Relaxed point defects in Sr3As2O8 (R-3m)

Each is one defect in a periodic cell, named by the atoms that it adds and removes. Nearby atoms may have rearranged, and its site needn't be the most stable one. Unless it was free, the lattice is the bulk crystal's, which may come from another functional.

F in place of one O atom (As12FO47Sr18, charge -1), loosely relaxed in r2SCAN:
78
Lattice="-2.7942 -8.0663 6.6876 -8.3827 1.6133 6.6876 -8.3827 -1.6133 -6.6876" pbc="T T T"
O -9.8 -2.331 -4.686
Sr -8.373 -1.659 -2.626
O -9.787 -3.937 -2.099
O -5.569 -1.64 -2.075
O -6.981 -4.035 -2.006
O -11.261 -1.608 -1.92
As -5.586 -3.226 -1.455
As -11.192 -3.238 -1.445
O -11.08 -6.455 -0.222
O -8.355 -1.776 -0.219
O -14.004 -1.662 -0.197
O -2.896 -1.441 -0.209
Sr -13.938 -4.909 0.021
Sr -8.51 -4.742 0.004
Sr -16.595 -0.172 -0.003
Sr -5.44 -0.096 -0.013
O -11.103 -3.4 0.234
O -5.592 -3.119 0.229
As -11.133 -6.506 1.463
As -13.9 -1.656 1.488
As -8.354 -1.654 1.461
As -2.785 -1.58 1.469
O -11.049 -8.126 1.973
O -12.603 -5.835 2.003
O -7.02 -5.613 1.961
O -15.528 -5.463 2.018
O -13.842 -3.26 2.036
O -2.742 -3.196 1.98
O -12.494 -0.858 2.01
O -6.935 -0.879 1.996
O -9.707 -0.759 1.971
O -9.795 -5.667 2.084
O -8.423 -3.218 2.124
O -15.287 -0.867 2.076
O -4.152 -0.791 2.108
Sr -13.979 -8.059 2.573
Sr -8.336 -8.067 2.634
Sr -16.857 -3.316 2.643
Sr -5.57 -3.279 2.64
Sr -11.102 -3.192 2.661
Sr -13.97 -4.787 4.048
Sr -2.928 -5.059 4.076
Sr -5.532 0.007 4.104
Sr -11.085 0.171 4.058
Sr -8.169 -4.978 4.187
O -12.467 -7.412 4.557
O -15.323 -7.188 4.565
O -11.293 -4.884 4.58
O -8.218 -0.05 4.58
O -9.707 -7.197 4.727
O -6.864 -7.239 4.734
O -5.49 -4.932 4.698
O -12.614 -2.478 4.7
O -4.202 -2.41 4.667
O -9.867 -2.246 4.696
O -16.776 -4.829 4.76
O -7.076 -2.562 4.761
As -16.709 -6.451 5.24
As -11.183 -6.475 5.16
As -8.396 -1.606 5.243
As -5.552 -6.444 5.647
O -14 -4.941 6.432
O -8.834 -4.542 6.475
Sr -13.942 -7.9 6.673
Sr -11.138 -3.333 6.68
O -11.369 -6.449 6.834
O -16.605 -6.6 6.917
O -8.444 -1.375 6.918
O -6.474 -5.842 7.042
As -14.013 -4.823 8.117
As -8.431 -4.798 8.104
O -12.667 -3.929 8.622
O -14.065 -6.409 8.712
O -8.469 -6.418 8.661
O -9.823 -4.086 8.842
Sr -10.945 -6.594 9.152
F -12.318 -5.805 10.806
O -9.694 -5.688 11.397

F in place of one O atom (As12FO47Sr18, atomic moments summing to 0.8 μB), relaxed in r2SCAN:
78
Lattice="-2.7942 -8.0663 6.6876 -8.3827 1.6133 6.6876 -8.3827 -1.6133 -6.6876" pbc="T T T"
O -9.795 -2.326 -4.674
Sr -8.359 -1.633 -2.617
O -9.796 -3.963 -2.111
O -5.565 -1.635 -2.081
O -6.944 -4.063 -2.008
O -11.27 -1.608 -1.913
As -11.193 -3.24 -1.459
As -5.568 -3.221 -1.463
O -11.299 -6.563 -0.22
O -8.359 -1.784 -0.216
O -14.048 -1.655 -0.206
O -2.869 -1.313 -0.231
Sr -13.903 -4.924 0.027
Sr -8.461 -4.7 -0.002
Sr -16.573 -0.172 -0.005
Sr -5.479 -0.079 0.005
O -11.119 -3.43 0.216
O -5.57 -3.119 0.219
As -2.781 -1.545 1.444
As -11.179 -6.525 1.464
As -13.92 -1.665 1.476
As -8.368 -1.637 1.462
O -2.74 -3.175 1.91
O -11.044 -8.129 2.008
O -9.814 -5.661 1.988
O -7.007 -5.616 1.964
O -15.49 -5.513 2.012
O -13.841 -3.27 2.025
O -12.518 -0.854 1.99
O -6.957 -0.852 1.998
O -9.731 -0.762 1.972
O -12.602 -5.816 2.071
O -8.419 -3.207 2.116
O -15.312 -0.906 2.09
O -4.161 -0.795 2.103
Sr -8.363 -8.06 2.613
Sr -16.804 -3.256 2.617
Sr -11.147 -3.234 2.618
Sr -5.578 -3.244 2.613
Sr -13.972 -8.076 2.655
Sr -8.331 -4.883 4.1
Sr -2.845 -4.887 4.07
Sr -13.972 -4.803 4.074
Sr -11.141 0.012 4.052
Sr -5.564 -0.002 4.092
O -12.475 -7.391 4.618
O -15.312 -7.143 4.594
O -11.227 -4.887 4.594
O -5.527 -4.898 4.638
O -4.185 -2.441 4.644
O -8.257 -0.06 4.574
O -9.717 -7.221 4.705
O -6.967 -7.21 4.659
O -7.038 -2.545 4.745
O -12.565 -2.429 4.691
O -9.825 -2.326 4.677
O -16.831 -4.818 4.756
As -11.163 -6.477 5.191
As -16.728 -6.442 5.234
As -8.38 -1.624 5.231
As -5.653 -6.418 5.442
O -13.936 -4.953 6.472
O -8.693 -4.629 6.483
Sr -13.956 -7.888 6.691
Sr -11.132 -3.352 6.682
O -16.658 -6.59 6.912
O -11.282 -6.434 6.87
O -8.45 -1.412 6.905
O -6.192 -6.034 7.034
As -8.449 -4.786 8.149
As -13.986 -4.825 8.156
O -8.44 -6.407 8.674
O -12.627 -3.963 8.693
O -14.001 -6.405 8.782
O -9.832 -4.049 8.828
Sr -11.036 -6.539 9.224
F -12.33 -5.779 11.089
O -9.685 -5.703 11.36

F in place of one O atom (As32FO127Sr48, charge +1), relaxed in r2SCAN:
208
Lattice="11.177 -6.453 -6.6876 0 12.906 -6.6876 11.177 6.453 6.6876" pbc="T T T"
O 9.783 5.619 -11.361
O 12.589 5.659 -11.364
O 11.153 8.08 -11.349
Sr 11.182 3.222 -10.761
Sr 8.362 8.076 -10.768
Sr 13.978 8.083 -10.766
Sr 11.172 6.461 -9.379
O 11.194 1.58 -8.773
O 6.951 8.874 -8.761
O 15.383 8.913 -8.77
O 9.781 4.031 -8.691
O 12.533 4.102 -8.704
O 8.44 6.45 -8.742
O 13.981 6.455 -8.74
O 12.536 8.802 -8.682
O 9.776 8.864 -8.698
As 11.182 -0.009 -8.163
As 5.577 9.683 -8.165
As 16.768 9.693 -8.166
As 8.402 4.86 -8.136
As 13.945 4.865 -8.137
As 11.172 9.663 -8.142
O 11.205 -3.217 -6.911
O 8.433 1.63 -6.914
O 13.883 1.687 -6.912
O 5.659 6.497 -6.911
F 11.15 6.506 -6.872
O 16.691 6.496 -6.912
O 2.802 11.26 -6.91
O 8.37 11.323 -6.915
O 13.964 11.279 -6.913
O 19.543 11.263 -6.911
Sr 11.202 3.066 -6.709
Sr 8.236 8.089 -6.707
Sr 14.124 8.11 -6.708
Sr 19.565 8.085 -6.69
Sr 11.186 12.868 -6.695
O 11.177 0.075 -6.476
O 8.449 4.95 -6.454
O 13.868 4.946 -6.455
O 5.635 9.646 -6.479
O 16.703 9.643 -6.479
O 11.16 9.7 -6.457
As 11.175 -3.223 -5.227
As 8.387 1.626 -5.228
As 13.958 1.62 -5.229
As 5.591 6.462 -5.226
As 16.756 6.456 -5.227
As 2.795 11.294 -5.226
As 8.379 11.297 -5.229
As 13.976 11.29 -5.227
As 19.557 11.29 -5.227
As 11.171 6.472 -5.075
O 6.974 -2.417 -4.658
O 9.792 -2.405 -4.671
O 15.381 -2.416 -4.653
O 8.376 0.027 -4.656
O 13.971 0.009 -4.694
O 15.351 2.429 -4.679
O 18.174 2.405 -4.652
O 7.005 2.455 -4.684
O 11.175 4.843 -4.747
O 16.746 4.846 -4.679
O 5.599 4.854 -4.671
O 1.39 7.245 -4.668
O 18.154 7.249 -4.68
O 4.191 7.254 -4.681
O 9.766 7.286 -4.714
O 12.568 7.305 -4.733
O 20.961 7.251 -4.666
O 8.375 9.69 -4.675
O 13.976 9.688 -4.657
O 4.196 12.076 -4.665
O 6.994 12.096 -4.653
O 9.773 12.087 -4.656
O 12.585 12.084 -4.652
O 15.364 12.092 -4.666
O 18.175 12.102 -4.659
O 5.588 14.534 -4.67
O 11.174 14.523 -4.683
O 16.757 14.539 -4.654
O 12.568 -2.442 -4.644
O 4.179 2.405 -4.642
O 9.768 2.431 -4.643
O 12.583 2.415 -4.616
O 15.378 7.25 -4.622
O 6.969 7.258 -4.623
O 2.781 9.697 -4.637
O 19.534 9.692 -4.643
Sr 5.58 -0.015 -4.082
Sr 11.174 -0.017 -4.073
Sr 16.769 -0.006 -4.084
Sr 2.789 4.841 -4.079
Sr 8.297 4.795 -4.075
Sr 14.056 4.787 -4.074
Sr 19.567 4.845 -4.079
Sr 5.567 9.7 -4.073
Sr 16.786 9.698 -4.075
Sr 11.179 9.77 -4.072
Sr 8.382 14.526 -4.08
Sr 13.971 14.527 -4.082
Sr 8.375 -1.607 -2.622
Sr 13.976 -1.589 -2.622
Sr 5.561 3.206 -2.613
Sr 11.171 3.204 -2.617
Sr 16.797 3.206 -2.611
Sr 2.808 8.056 -2.616
Sr 8.359 8.082 -2.618
Sr 13.997 8.079 -2.619
Sr 19.558 8.073 -2.62
Sr 5.586 12.916 -2.622
Sr 11.177 12.944 -2.61
Sr 16.752 12.902 -2.619
O 15.356 0.809 -2.054
O 9.795 5.657 -2.089
O 12.562 5.668 -2.109
O 18.161 5.652 -2.053
O 11.168 8.057 -2.081
O 15.358 10.493 -2.057
O 5.592 -1.618 -2.029
O 11.205 -1.649 -2.046
O 16.786 -1.604 -2.018
O 4.185 0.8 -2.032
O 6.99 0.819 -2.046
O 9.77 0.802 -2.023
O 12.585 0.804 -2.032
O 18.173 0.822 -2.04
O 2.805 3.203 -2.048
O 8.389 3.212 -2.039
O 13.972 3.215 -2.017
O 19.56 3.219 -2.024
O 1.39 5.629 -2.019
O 6.968 5.645 -2.015
O 20.966 5.642 -2.021
O 4.188 5.662 -2.035
O 15.386 5.656 -2.017
O 5.585 8.056 -2.048
O 16.785 8.06 -2.041
O 4.147 10.475 -1.977
O 6.983 10.497 -2.047
O 9.757 10.498 -2.031
O 12.583 10.499 -2.017
O 18.173 10.521 -1.986
O 8.366 12.905 -2.026
O 13.984 12.902 -2.02
O 6.979 15.339 -2.032
O 9.788 15.326 -2.04
O 12.551 15.323 -2.041
O 15.354 15.354 -2.032
As 2.795 1.602 -1.472
As 8.38 1.611 -1.468
As 13.973 1.608 -1.467
As 19.565 1.613 -1.467
As 5.58 6.456 -1.467
As 11.178 6.457 -1.503
As 16.781 6.457 -1.47
As 8.368 11.3 -1.469
As 13.978 11.295 -1.465
As 11.171 16.133 -1.469
O 11.188 3.249 -0.233
O 16.792 3.211 -0.226
O 5.573 3.254 -0.225
O 8.375 8.07 -0.227
O 14.021 8.066 -0.229
O 11.175 12.882 -0.224
Sr 5.605 0.005 -0.005
Sr 16.761 0.029 -0.005
Sr 2.798 4.792 -0.005
Sr 8.39 4.824 -0.014
Sr 13.934 4.856 -0.016
Sr 19.536 4.861 -0.006
Sr 5.633 9.649 -0.007
Sr 11.162 9.691 -0.013
Sr 16.709 9.662 -0.007
Sr 13.954 14.546 -0.002
O 2.79 1.616 0.213
O 8.358 1.632 0.216
O 13.992 1.582 0.217
O 19.574 1.586 0.217
O 11.208 6.438 0.181
O 5.562 6.499 0.217
O 16.82 6.468 0.214
O 8.342 11.28 0.216
O 14.024 11.269 0.219
O 11.171 16.122 0.216
As 5.588 3.234 1.46
As 11.179 3.224 1.452
As 16.764 3.232 1.458
As 8.385 8.062 1.459
As 13.972 8.064 1.458
As 11.174 12.901 1.461
O 6.977 4.036 2.024
O 9.791 4.026 2.017
O 12.567 4.02 2.026
O 15.376 4.044 2.007
O 8.394 6.457 2.016
O 13.964 6.459 2.017
O 9.775 8.862 2.019
O 12.575 8.862 2.002
O 11.17 11.299 2.033
Sr 11.174 6.449 2.593
Sr 8.386 4.845 4.067
Sr 13.963 4.84 4.067
Sr 11.174 9.668 4.066
O 9.774 7.269 4.643
O 12.585 7.255 4.646
O 11.169 4.83 4.654
Sr 11.171 6.462 6.673

F in place of one O atom (As12FO47Sr18, charge +1), relaxed in HSE06:
78
Lattice="-2.7942 -8.0663 6.6876 -8.3827 1.6133 6.6876 -8.3827 -1.6133 -6.6876" pbc="T T T"
O -9.736 -2.54 -4.696
Sr -8.377 -1.623 -2.687
O -11.045 -1.657 -2.077
O -5.546 -1.621 -2.066
O -9.803 -4.124 -1.974
O -7.041 -3.925 -2.021
As -11.135 -3.226 -1.435
As -5.621 -3.197 -1.443
O -11.098 -6.625 -0.205
O -13.845 -1.603 -0.207
O -2.886 -1.579 -0.21
F -8.439 -1.536 -0.165
Sr -8.298 -5.019 -0.016
Sr -11.333 -0.087 -0.01
Sr -5.392 -0.044 -0.012
O -11.078 -3.065 0.235
O -5.727 -3.058 0.23
As -11.179 -6.464 1.464
As -13.975 -1.593 1.469
As -2.79 -1.649 1.465
As -8.393 -1.606 1.618
O -12.527 -5.557 1.937
O -8.387 -3.228 1.944
O -15.342 -5.725 2.044
O -9.759 -5.73 2.023
O -2.813 -3.258 1.993
O -9.782 -0.789 2.01
O -7.012 -0.754 1.953
O -15.341 -0.727 1.96
O -11.294 -8.031 2.107
O -6.96 -5.64 2.096
O -14.048 -3.184 2.05
O -12.581 -0.855 2.093
O -4.139 -0.838 2.097
Sr -13.979 -8.063 2.612
Sr -8.378 -8.059 2.614
Sr -5.5 -3.296 2.615
Sr -16.774 -3.242 2.591
Sr -11.279 -3.245 2.61
Sr -13.978 -4.854 4.087
Sr -8.403 -4.854 4.078
Sr -2.764 -4.824 4.107
Sr -11.187 0.03 4.093
Sr -5.577 -0.009 4.081
O -7.015 -2.358 4.516
O -15.41 -7.34 4.636
O -6.977 -7.211 4.628
O -4.222 -7.233 4.615
O -16.711 -4.899 4.616
O -11.133 -4.882 4.574
O -9.771 -2.405 4.644
O -12.615 -7.207 4.738
O -5.571 -4.823 4.719
O -12.651 -2.474 4.749
O -4.167 -2.391 4.744
O -8.431 0 4.68
O -9.851 -7.348 4.761
As -16.754 -6.485 5.209
As -11.196 -6.439 5.248
As -5.589 -6.436 5.219
As -8.381 -1.609 5.2
O -8.334 -4.805 6.466
O -14.09 -4.688 6.477
Sr -2.863 -7.944 6.678
Sr -11.143 -3.36 6.676
Sr -5.742 -3.151 6.678
O -5.585 -6.557 6.896
O -16.689 -6.437 6.888
O -11.213 -6.235 6.913
O -8.239 -1.717 6.868
As -8.359 -4.866 8.145
As -13.99 -4.83 8.149
O -13.985 -6.445 8.649
O -8.387 -6.471 8.68
O -9.73 -4.052 8.724
O -12.596 -4.044 8.711
Sr -11.174 -6.379 9.29
O -9.774 -5.647 11.36

F in place of one O atom (As12FO47Sr18, atomic moments summing to 0.8 μB), relaxed in HSE06:
78
Lattice="-2.7942 -8.0663 6.6876 -8.3827 1.6133 6.6876 -8.3827 -1.6133 -6.6876" pbc="T T T"
O -9.727 -2.574 -4.723
Sr -8.359 -1.643 -2.712
O -11.064 -1.691 -2.115
O -5.56 -1.618 -2.081
O -9.794 -4.156 -2.028
O -7.068 -3.898 -2.008
As -11.111 -3.255 -1.462
As -5.638 -3.185 -1.438
F -8.708 -0.853 -0.497
O -11.117 -6.66 -0.223
O -13.842 -1.738 -0.202
O -2.935 -1.579 -0.214
Sr -11.234 -9.526 -0.011
Sr -8.304 -5.016 0.022
Sr -11.13 -0.151 -0.021
Sr -5.482 -0.095 0.013
O -10.95 -3.099 0.204
O -5.777 -3.023 0.232
As -11.194 -6.469 1.445
As -8.367 -1.73 1.483
As -13.962 -1.616 1.468
As -2.807 -1.649 1.458
O -12.492 -5.486 1.894
O -15.292 -0.677 1.931
O -9.745 -5.795 1.996
O -2.866 -3.254 1.989
O -7.007 -0.831 2.019
O -11.371 -8.024 2.108
O -15.312 -5.785 2.073
O -6.956 -5.707 2.113
O -14.106 -3.18 2.102
O -12.542 -0.903 2.058
O -9.72 -0.865 2.085
O -4.129 -0.802 2.101
O -8.395 -3.308 2.183
Sr -13.996 -8.069 2.63
Sr -8.351 -8.063 2.601
Sr -16.787 -3.27 2.612
Sr -5.598 -3.272 2.638
Sr -11.142 -3.214 2.605
Sr -8.405 -4.917 4.107
Sr -2.806 -4.875 4.077
Sr -13.95 -4.815 4.081
Sr -11.153 -0.019 4.089
Sr -5.589 -0.028 4.095
O -11.06 -4.819 4.547
O -4.244 -7.277 4.603
O -16.637 -4.913 4.629
O -7.009 -2.377 4.604
O -15.43 -7.42 4.694
O -9.843 -7.268 4.71
O -6.998 -7.229 4.665
O -12.675 -7.005 4.652
O -5.573 -4.853 4.727
O -9.807 -2.328 4.73
O -8.369 0.019 4.747
O -12.668 -2.464 4.769
O -4.153 -2.43 4.766
As -16.747 -6.498 5.218
As -5.595 -6.467 5.232
As -11.199 -6.384 5.209
As -8.372 -1.598 5.246
O -8.309 -4.779 6.486
O -14.09 -4.652 6.484
Sr -11.138 -3.367 6.69
Sr -5.75 -3.141 6.696
O -5.553 -6.57 6.908
O -16.766 -6.429 6.895
O -11.229 -6.127 6.873
O -8.245 -1.713 6.917
As -13.97 -4.853 8.148
As -8.357 -4.864 8.16
O -13.955 -6.479 8.618
O -8.447 -6.473 8.674
O -12.592 -4.057 8.723
O -9.696 -3.999 8.735
Sr -11.166 -6.541 9.252
O -9.782 -5.616 11.332

F in place of one O atom (As12FO47Sr18, charge -1), loosely relaxed in HSE06:
78
Lattice="-2.7942 -8.0663 6.6876 -8.3827 1.6133 6.6876 -8.3827 -1.6133 -6.6876" pbc="T T T"
O -9.747 -2.512 -4.71
Sr -8.374 -1.66 -2.611
O -11.025 -1.704 -2.094
O -7.019 -3.977 -2.014
O -5.703 -1.609 -2.01
O -9.762 -4.135 -1.949
As -11.134 -3.275 -1.453
As -5.624 -3.202 -1.437
F -8.669 -0.381 -0.609
O -11.189 -6.739 -0.238
O -13.871 -1.645 -0.209
O -2.942 -1.605 -0.208
Sr -11.205 -9.542 -0.006
Sr -11.126 -0.17 -0.008
Sr -5.537 -0.089 0.037
Sr -8.224 -5.005 0.058
O -5.681 -3.165 0.241
O -11.128 -3.116 0.216
As -8.347 -1.892 1.319
As -11.205 -6.494 1.426
As -13.971 -1.594 1.465
As -2.804 -1.633 1.467
O -9.773 -5.752 1.921
O -12.528 -5.551 1.88
O -2.789 -3.229 2.025
O -9.706 -0.992 2.034
O -7.02 -0.909 1.977
O -15.331 -0.721 1.979
O -11.303 -8.034 2.144
O -6.993 -5.867 2.13
O -15.31 -5.798 2.117
O -14.058 -3.176 2.063
O -12.592 -0.813 2.074
O -4.14 -0.802 2.102
O -8.306 -3.353 2.31
Sr -8.413 -8.074 2.614
Sr -13.961 -8.046 2.646
Sr -16.811 -3.257 2.625
Sr -11.042 -3.209 2.608
Sr -5.669 -3.248 2.665
Sr -2.82 -4.964 4.051
Sr -8.426 -4.944 4.123
Sr -13.926 -4.765 4.065
Sr -11.107 -0.045 4.075
Sr -5.615 -0.042 4.069
O -11.115 -4.785 4.521
O -4.236 -7.274 4.606
O -12.728 -6.897 4.611
O -15.451 -7.463 4.682
O -6.977 -7.317 4.673
O -9.796 -7.114 4.672
O -16.649 -4.932 4.659
O -5.631 -4.886 4.729
O -4.148 -2.455 4.712
O -12.621 -2.379 4.698
O -6.946 -2.304 4.677
O -8.41 0.022 4.73
O -9.776 -2.352 4.792
As -16.757 -6.53 5.214
As -5.604 -6.501 5.242
As -11.228 -6.36 5.211
As -8.355 -1.583 5.274
O -14.094 -4.658 6.49
O -8.223 -4.716 6.497
Sr -11.192 -3.329 6.692
Sr -5.732 -3.178 6.707
O -5.571 -6.594 6.92
O -16.793 -6.503 6.895
O -11.198 -5.954 6.854
O -8.224 -1.619 6.948
As -13.948 -4.877 8.151
As -8.358 -4.838 8.163
O -13.794 -6.504 8.595
O -8.499 -6.456 8.647
O -12.65 -3.965 8.732
O -9.675 -3.933 8.715
Sr -11.165 -6.757 9.136
O -9.79 -5.633 11.3
